Relaxed structures: Fm-3m ScSe(100) on Fm-3m LaN(100)

1 cell of ScSe(100) on 1 of LaN(100), with [01-1] along [011]; the film is strained by −3.0% and −3.0% in the plane and +0.9% along its normal. The learned potential PET-MAD placed the film on the substrate, for up to three pairs of terminations. DFT then relaxed up to 6 Å on each side of the interface, with the rest of the substrate held and the rest of the film rigid, and the same atoms of each slab alone.

The interface (9 La, 9 N, 5 Sc and 5 Se atoms), relaxed in r2SCAN+rVV10:
28
Lattice="3.7406 0 0 0 3.7406 0 0 0 48" pbc="T T F"
La 0.002 0.002 6.528
N 1.864 1.858 6.622
N 3.737 0.003 8.974
La 1.873 1.87 9.055
La 0 0 11.649
N 1.87 1.87 11.649
N 0 0 14.294
La 1.87 1.87 14.294
La 0 0 16.939
N 1.87 1.87 16.939
N 0 0 19.584
La 1.87 1.87 19.584
La 0 0 22.23
N 1.87 1.87 22.23
La 1.87 1.869 24.78
N 3.737 0.002 24.932
La 3.739 3.738 27.38
N 1.869 1.866 27.767
Sc 1.868 1.866 29.786
Se 3.738 3.736 30.414
Se 1.865 1.865 32.998
Sc 3.735 3.735 33.205
Sc 1.865 1.865 35.834
Se 3.736 3.736 35.834
Se 1.862 1.854 38.489
Sc 3.734 3.723 38.707
Sc 1.862 1.854 41.07
Se 3.732 3.724 41.514

The strained slab of Fm-3m ScSe(100) alone (5 Sc and 5 Se atoms), relaxed in r2SCAN+rVV10:
10
Lattice="3.7406 0 0 0 3.7406 0 0 0 25.6" pbc="T T F"
Se 3.736 3.734 6.845
Sc 1.866 1.864 7.493
Sc 3.736 3.734 9.623
Se 1.866 1.864 10.14
Sc 1.866 1.867 12.81
Se 3.736 3.737 12.81
Se 1.863 1.856 15.465
Sc 3.735 3.725 15.683
Sc 1.863 1.856 18.046
Se 3.733 3.726 18.49
